Relaxed crystal structures

YGa15As12P4 (R3m), relaxed in r2SCANh:
{"group": "R3m", "cell": {"a": 15.967, "c": 9.829}, "sites": [["Y", "3a", 0, 0, 0], ["Ga", "9b", 0.0834, 0.9166, 0.6738], ["Ga", "9b", 0.1669, 0.8331, 0.3421], ["Ga", "9b", 0.2471, 0.7529, 0.0203], ["Ga", "18c", 0.002, 0.2542, 0.0167], ["As", "9b", 0.0842, 0.9158, 0.4264], ["As", "9b", 0.2428, 0.7572, 0.7739], ["As", "18c", 0.0856, 0.4172, 0.4315], ["P", "3a", 0, 0, 0.7295], ["P", "9b", 0.1659, 0.8341, 0.0998]]}

ScGa15As12P4 (R3m), relaxed in r2SCANh:
{"group": "R3m", "cell": {"a": 15.909, "c": 9.777}, "sites": [["Sc", "3a", 0, 0, 0], ["Ga", "9b", 0.0828, 0.9172, 0.6735], ["Ga", "9b", 0.1668, 0.8332, 0.3391], ["Ga", "9b", 0.2476, 0.7524, 0.0151], ["Ga", "18c", 0.0023, 0.2529, 0.013], ["As", "9b", 0.0839, 0.9161, 0.4247], ["As", "9b", 0.2464, 0.7536, 0.7665], ["As", "18c", 0.0846, 0.417, 0.428], ["P", "3a", 0, 0, 0.7407], ["P", "9b", 0.1662, 0.8338, 0.0955]]}

Ga15BAs12P4 (R3m), relaxed in r2SCANh:
{"group": "R3m", "cell": {"a": 15.686, "c": 9.594}, "sites": [["Ga", "9b", 0.0807, 0.9193, 0], ["Ga", "9b", 0.1666, 0.8334, 0.6528], ["Ga", "9b", 0.2505, 0.7495, 0.3196], ["Ga", "18c", 0.0036, 0.2472, 0.3243], ["B", "3a", 0, 0, 0.3183], ["As", "9b", 0.0828, 0.9172, 0.7448], ["As", "9b", 0.2592, 0.7408, 0.0637], ["As", "18c", 0.0021, 0.2528, 0.0729], ["P", "3a", 0, 0, 0.1038], ["P", "9b", 0.1677, 0.8323, 0.4043]]}

Ga16BiAs11P4 (I-42m), relaxed in r2SCANh:
{"group": "I-42m", "cell": {"a": 11.285, "c": 11.271}, "sites": [["Ga", "8i", 0.1255, 0.1255, 0.3771], ["Ga", "8i", 0.1364, 0.1364, 0.8687], ["Ga", "16j", 0.126, 0.3733, 0.1214], ["Bi", "2a", 0, 0, 0], ["As", "2b", 0, 0, 0.5], ["As", "4c", 0, 0.5, 0], ["As", "16j", 0.0001, 0.2525, 0.7478], ["P", "8i", 0.247, 0.247, 0.4996]]}

Ga16SbAs11P4 (I-42m), relaxed in r2SCANh:
{"group": "I-42m", "cell": {"a": 11.258, "c": 11.253}, "sites": [["Ga", "8i", 0.1259, 0.1259, 0.3771], ["Ga", "8i", 0.1338, 0.1338, 0.8711], ["Ga", "16j", 0.1262, 0.3731, 0.1218], ["Sb", "2a", 0, 0, 0], ["As", "2b", 0, 0, 0.5], ["As", "4c", 0, 0.5, 0], ["As", "16j", 0.0001, 0.2519, 0.7483], ["P", "8i", 0.2479, 0.2479, 0.4998]]}

InGa15As12P4 (R3m), relaxed in r2SCANh:
{"group": "R3m", "cell": {"a": 15.913, "c": 9.749}, "sites": [["In", "3a", 0, 0, 0], ["Ga", "9b", 0.0824, 0.9176, 0.6689], ["Ga", "9b", 0.1667, 0.8333, 0.3333], ["Ga", "9b", 0.2478, 0.7522, 0.0081], ["Ga", "18c", 0.0026, 0.2533, 0.006], ["As", "9b", 0.0836, 0.9164, 0.419], ["As", "9b", 0.2455, 0.7545, 0.759], ["As", "18c", 0.0846, 0.417, 0.4212], ["P", "3a", 0, 0, 0.7402], ["P", "9b", 0.1662, 0.8338, 0.0889]]}

LuGa15As12P4 (R3m), relaxed in r2SCANh:
{"group": "R3m", "cell": {"a": 15.949, "c": 9.803}, "sites": [["Lu", "3a", 0, 0, 0], ["Ga", "9b", 0.0831, 0.9169, 0.6724], ["Ga", "9b", 0.1668, 0.8332, 0.3395], ["Ga", "9b", 0.2472, 0.7528, 0.0168], ["Ga", "18c", 0.0022, 0.2539, 0.0136], ["As", "9b", 0.084, 0.916, 0.4243], ["As", "9b", 0.244, 0.756, 0.7694], ["As", "18c", 0.0853, 0.4171, 0.4285], ["P", "3a", 0, 0, 0.7334], ["P", "9b", 0.166, 0.834, 0.0966]]}

Ga15AlAs12P4 (R3m), relaxed in r2SCANh:
{"group": "R3m", "cell": {"a": 15.842, "c": 9.701}, "sites": [["Ga", "9b", 0.082, 0.918, 0], ["Ga", "9b", 0.1667, 0.8333, 0.6613], ["Ga", "9b", 0.2485, 0.7515, 0.3337], ["Ga", "18c", 0.0028, 0.2515, 0.3338], ["Al", "3a", 0, 0, 0.3277], ["As", "9b", 0.0834, 0.9166, 0.7487], ["As", "9b", 0.25, 0.75, 0.0824], ["As", "18c", 0.0834, 0.4167, 0.7489], ["P", "3a", 0, 0, 0.0819], ["P", "9b", 0.1666, 0.8334, 0.4157]]}
